Relaxed surfaces of SnIn2O4 (Fd-3m)

Miller indices refer to the conventional cell with roughly a = 9.4 Å. A slab's termination, or an adsorbate's site, needn't be the most stable one. Unless it was free, the lattice is the bulk crystal's, which may come from another functional.

A (111) slab (16 In, 32 O and 8 Sn atoms), relaxed in r2SCAN with the first 22 atoms held:
56
Lattice="6.645 0 0 0 11.5095 0 0 0 25.1913" pbc="T T F"
O 4.984 2.877 10.976
O 1.661 8.632 10.976
O 0.215 0.124 11.151
O 3.107 0.124 11.151
O 1.661 2.629 11.151
O 3.538 5.879 11.151
O 6.43 5.879 11.151
O 4.984 8.384 11.151
Sn 1.661 4.796 11.917
Sn 4.984 10.55 11.917
In 1.661 0.959 12.596
In 4.984 6.714 12.596
Sn 4.984 2.877 13.274
Sn 1.661 8.632 13.274
O 0.215 1.794 14.04
O 3.107 1.794 14.04
O 4.984 5.044 14.04
O 3.538 7.549 14.04
O 6.43 7.549 14.04
O 1.661 10.799 14.04
O 1.661 4.796 14.215
O 4.984 10.55 14.215
In 4.984 2.86 6.993
Sn 1.661 4.83 7.796
Sn 4.984 10.509 7.819
O 4.984 1.064 8.702
O 3.388 3.796 8.722
O 6.58 3.796 8.722
O 1.661 0.968 8.84
O 4.984 6.709 8.833
O 1.661 6.578 8.943
O 3.412 9.646 8.917
O 6.556 9.646 8.917
In 3.328 7.675 9.74
In 6.639 7.675 9.74
In 1.661 10.55 9.724
In 0.017 1.902 9.792
In 3.306 1.902 9.792
In 4.984 4.824 9.796
In 1.661 2.849 15.395
In 3.339 5.771 15.399
In 6.628 5.771 15.399
In 4.984 8.633 15.467
In 0.006 11.508 15.451
In 3.317 11.508 15.451
O 4.984 1.095 16.249
O 0.089 9.536 16.274
O 3.233 9.536 16.274
O 1.661 0.964 16.358
O 4.984 6.705 16.351
O 0.065 3.877 16.469
O 3.257 3.877 16.469
O 1.661 6.609 16.489
Sn 4.984 2.843 17.395
Sn 1.661 8.674 17.372
In 1.661 4.813 18.199

A (310) slab (28 In, 56 O and 14 Sn atoms), relaxed in r2SCAN:
98
Lattice="9.3975 0 0 0 14.8587 0 0 0 25.8423" pbc="T T F"
In 0.165 2.82 6.672
O 0.183 4.898 7.484
In 0.278 6.896 7.951
O 2.382 7.208 8.136
O 7.575 7.385 8.062
O 0.346 9.077 8.157
Sn 3.656 5.592 8.433
Sn 7.618 9.402 8.45
In 2.364 9.288 8.533
O 4.357 9.879 8.555
O 0.015 2.233 8.844
O 6.519 12.595 8.888
Sn 0.282 12.21 9.232
In 4.626 11.922 9.252
O 2.4 11.843 9.378
In 0.118 4.235 9.498
O 2.325 4.537 9.62
Sn 5.971 2.813 9.871
O 7.322 4.334 9.904
In 7.08 6.445 9.89
O 4.831 6.664 10.045
O 9.306 6.364 10.073
In 6.86 14.091 10.194
O 9.205 13.995 10.261
O 4.681 13.909 10.422
O 6.898 8.666 10.527
In 4.752 8.834 10.461
In 0.114 1.317 10.685
O 2.56 9.045 10.653
O 7.162 1.206 10.891
O 2.34 1.343 11.065
O 4.631 10.932 11.185
In 2.591 3.547 11.419
In 2.5 11.082 11.385
O 0.403 3.371 11.512
Sn 1.312 7.228 11.479
O 0.349 11.412 11.465
O 4.848 3.649 11.567
Sn 3.535 14.803 11.715
In 4.846 5.846 12.093
O 6.907 6.242 12.062
O 2.768 5.647 12.253
O 2.358 13.259 12.325
O 7.229 13.438 12.286
In 0.031 13.351 12.377
O 4.792 8.164 12.667
In 7.112 8.219 12.693
O 9.255 0.546 12.771
Sn 8.338 4.417 12.89
Sn 5.839 11.847 12.89
O 9.255 8.288 13.009
In 7.112 0.615 13.087
O 4.792 0.67 13.113
In 0.031 10.342 13.403
O 2.768 3.187 13.527
O 7.229 10.255 13.494
O 2.358 10.434 13.455
O 6.907 2.592 13.718
In 4.846 2.989 13.688
Sn 3.535 8.89 14.066
O 4.848 5.186 14.213
Sn 1.312 1.606 14.301
O 0.403 5.463 14.268
O 0.349 12.281 14.315
In 2.591 5.287 14.361
In 2.5 12.611 14.395
O 4.631 12.761 14.595
O 2.34 7.492 14.715
O 7.162 7.629 14.889
In 0.114 7.517 15.095
O 2.56 14.648 15.127
In 4.752 0 15.319
O 6.898 0.169 15.253
O 4.681 9.784 15.358
O 9.205 9.698 15.519
In 6.86 9.602 15.586
O 4.831 2.17 15.735
O 9.306 2.47 15.707
In 7.08 2.389 15.89
O 7.322 4.5 15.876
Sn 5.971 6.021 15.909
O 2.325 4.297 16.16
In 0.118 4.599 16.282
O 2.4 11.85 16.402
Sn 0.282 11.483 16.548
In 4.626 11.771 16.528
O 0.015 6.602 16.936
O 6.519 11.098 16.892
O 4.357 13.814 17.225
In 2.364 14.405 17.247
Sn 3.656 3.242 17.347
Sn 7.618 14.291 17.33
O 2.382 1.626 17.644
O 0.346 14.616 17.623
O 7.575 1.449 17.718
In 0.278 1.938 17.829
O 0.183 3.937 18.296
In 0.165 6.014 19.108

A (111) slab (8 In, 16 O and 4 Sn atoms), relaxed in r2SCAN with the first 11 atoms held:
28
Lattice="6.645 0 0 -3.3225 5.7548 0 0 0 24.5131" pbc="T T F"
O 1.661 2.877 10.976
O 3.538 0.124 11.151
O 6.43 0.124 11.151
O 4.984 2.629 11.151
Sn -1.661 4.796 11.917
In 4.984 0.959 12.596
Sn 1.661 2.877 13.274
O -0.215 1.794 14.04
O 3.538 1.794 14.04
O 1.661 5.044 14.04
O -1.661 4.796 14.215
In 1.661 2.877 7.017
Sn -1.661 4.796 7.772
O 1.661 1.026 8.717
O 0.057 3.803 8.717
O 3.265 3.803 8.717
O 4.984 0.959 8.825
In -0.028 1.902 9.82
In 3.351 1.902 9.82
In 1.661 4.828 9.82
In 3.326 0.002 15.449
In 6.642 0.002 15.449
In 4.984 2.873 15.449
O 1.661 1.049 16.276
O 4.984 0.959 16.345
O 0.078 3.791 16.276
O 3.244 3.791 16.276
Sn 1.661 2.877 17.267

A (211) slab (24 In, 48 O and 12 Sn atoms), relaxed in r2SCAN with the first 34 atoms held:
84
Lattice="6.645 0 0 0 16.2769 0 0 0 27.7678" pbc="T T F"
O 3.538 1.444 11.841
O 6.43 1.444 11.841
In 0 13.564 11.966
In 3.323 13.564 11.966
O 0.215 9.407 12.09
O 3.107 9.407 12.09
O 4.984 14.833 12.676
Sn 1.661 0.678 12.925
In 4.984 2.713 12.925
Sn 1.661 4.747 12.925
O 1.661 7.045 12.925
In 1.661 10.851 12.925
O 1.661 14.657 12.925
O 4.984 6.87 13.173
O 0.215 12.295 13.76
O 3.107 12.295 13.76
In 0 8.138 13.884
In 3.323 8.138 13.884
O 3.538 3.981 14.008
O 6.43 3.981 14.008
O 1.661 9.407 14.595
O 4.984 1.62 14.843
In 4.984 5.426 14.843
O 4.984 9.231 14.843
Sn 4.984 11.529 14.843
In 1.661 13.564 14.843
Sn 4.984 15.599 14.843
O 1.661 1.444 15.091
O 3.538 6.87 15.678
O 6.43 6.87 15.678
In 0 2.713 15.802
In 3.323 2.713 15.802
O 0.215 14.833 15.926
O 3.107 14.833 15.926
In 1.661 3.217 6.96
O 0.263 4.044 8.516
O 3.059 4.044 8.516
In 4.984 13.639 8.889
Sn 1.661 15.5 9.018
O 4.984 1.419 9.412
O 1.661 1.243 9.474
In 1.661 5.256 9.478
In 0.009 2.566 9.954
In 3.314 2.566 9.954
O 3.429 14.892 10.233
O 6.538 14.892 10.233
O 0.179 6.675 10.342
O 3.143 6.675 10.342
Sn 4.984 10.219 10.89
In 4.984 16.269 10.977
O 1.661 3.773 11.07
Sn 4.984 6.045 11.055
In 1.661 8.059 11.074
O 4.984 4.032 11.16
O 4.984 12.236 11.295
O 1.661 12.299 11.353
O 1.661 4.044 16.333
O 1.661 12.165 16.535
Sn 1.661 10.216 16.582
O 4.984 4.218 16.657
In 4.984 8.167 16.68
Sn 1.661 6.042 16.787
In 1.661 0.09 16.871
O 4.984 12.428 16.971
O 3.384 1.299 17.362
O 6.583 1.299 17.362
O 0.004 9.445 17.443
O 3.319 9.445 17.443
In 3.363 13.773 17.809
In 6.604 13.773 17.809
O 4.984 15.028 18.326
O 1.661 14.849 18.37
O 4.984 7.044 18.496
Sn 4.984 4.946 18.592
Sn 4.984 0.817 18.672
In 4.984 11.174 18.704
O 0.086 12.176 19.211
O 3.237 12.176 19.211
O 1.661 7.109 19.396
In 0.127 8.468 19.444
In 3.195 8.468 19.444
O 4.984 9.432 19.903
O 1.661 9.801 20.047
Sn 1.661 11.836 20.552

A (311) slab (32 In, 64 O and 16 Sn atoms), relaxed in r2SCAN with the first 44 atoms held:
112
Lattice="11.5095 0 0 3.8365 12.7243 0 0 0 25.6738" pbc="T T F"
In 3.837 2.314 10.849
In 9.591 2.314 10.849
In 4.796 5.495 10.849
In 5.755 8.676 10.849
In 11.51 8.676 10.849
In 6.714 11.857 10.849
Sn 8.632 6.073 11.204
Sn 10.55 12.435 11.204
O 5.631 3.508 11.328
O 7.549 9.87 11.328
O 4.547 0.364 11.604
O 6.466 6.726 11.604
O 10.55 0.514 11.695
O 11.385 3.283 11.695
O 12.469 6.876 11.695
O 13.304 9.645 11.695
In 0.959 1.446 12.266
In 2.877 7.808 12.266
O 2.877 2.378 12.837
O 3.961 5.971 12.837
O 4.796 8.74 12.837
O 5.879 12.333 12.837
O 8.88 2.528 12.929
O 10.799 8.89 12.929
O 9.715 5.746 13.204
O 11.634 12.108 13.204
Sn 6.714 3.181 13.329
Sn 8.632 9.543 13.329
In 3.837 0.578 13.683
In 9.591 0.578 13.683
In 10.55 3.759 13.683
In 5.755 6.941 13.683
In 11.51 6.941 13.683
In 12.469 10.122 13.683
Sn 2.877 4.338 14.037
Sn 4.796 10.7 14.037
O 11.385 1.773 14.162
O 13.304 8.135 14.162
O 12.22 4.991 14.437
O 14.139 11.353 14.437
O 5.631 1.548 14.529
O 6.714 5.141 14.529
O 7.549 7.91 14.529
O 8.632 11.503 14.529
Sn 4.595 0.307 7.593
O 7.839 2.83 7.609
Sn 6.518 6.756 7.588
O 9.756 9.218 7.612
In 5.596 10.459 7.846
O 11.048 5.35 7.876
O 8.426 6.127 7.863
O 13.001 11.693 7.937
O 10.358 12.503 7.907
In 8.426 0.866 8.103
In 9.382 4.165 8.095
In 10.305 7.255 8.101
In 11.331 10.527 8.109
O 1.692 3.278 8.255
In 3.645 4.106 8.251
O 2.475 5.883 8.26
Sn 0.876 1.414 8.413
Sn 2.826 7.889 8.415
O 10.361 2.133 8.795
O 4.739 2.228 8.812
O 5.592 5.061 8.806
O 12.25 8.407 8.784
O 6.729 8.468 8.922
O 7.64 11.497 8.926
In 6.665 3.193 9.41
In 8.577 9.563 9.419
Sn 12.532 4.912 9.589
O 7.776 1.399 10.116
O 8.567 4.149 10.122
O 9.65 7.705 10.128
O 10.514 10.446 10.123
O 1.975 1.12 10.34
O 3.15 4.254 10.341
O 3.913 7.517 10.331
O 4.922 10.658 10.333
Sn 14.341 11.255 10.411
In 8.631 6.067 15.145
In 10.549 12.441 15.124
O 2.844 0.735 15.602
O 8.633 0.741 15.71
O 4.063 3.964 15.705
O 9.684 4.164 15.738
O 10.555 7.026 15.731
O 11.609 10.589 15.702
O 5.076 7.246 15.789
Sn 1.03 1.482 15.93
In 11.554 5.166 16.422
In 6.921 8.33 16.536
In 13.452 11.662 16.474
In 4.944 1.992 16.599
In 5.867 5.192 16.552
In 7.911 11.389 16.561
O 8.806 9.448 16.718
O 0.036 0.064 16.812
O 0.996 3.235 16.795
O 6.732 3.209 16.773
O 6.177 10.289 16.912
O 9.431 12.718 16.947
Sn 8.666 2.628 17.043
O 7.59 6.4 16.99
Sn 10.769 8.907 16.972
Sn 3.389 7.343 17.259
O 13.254 5.85 17.355
In 2.91 4.123 17.643
O 14.242 10.458 17.849
O 4.385 5.66 17.972
O 3.667 2.35 18.132
In 4.628 11.204 18.162
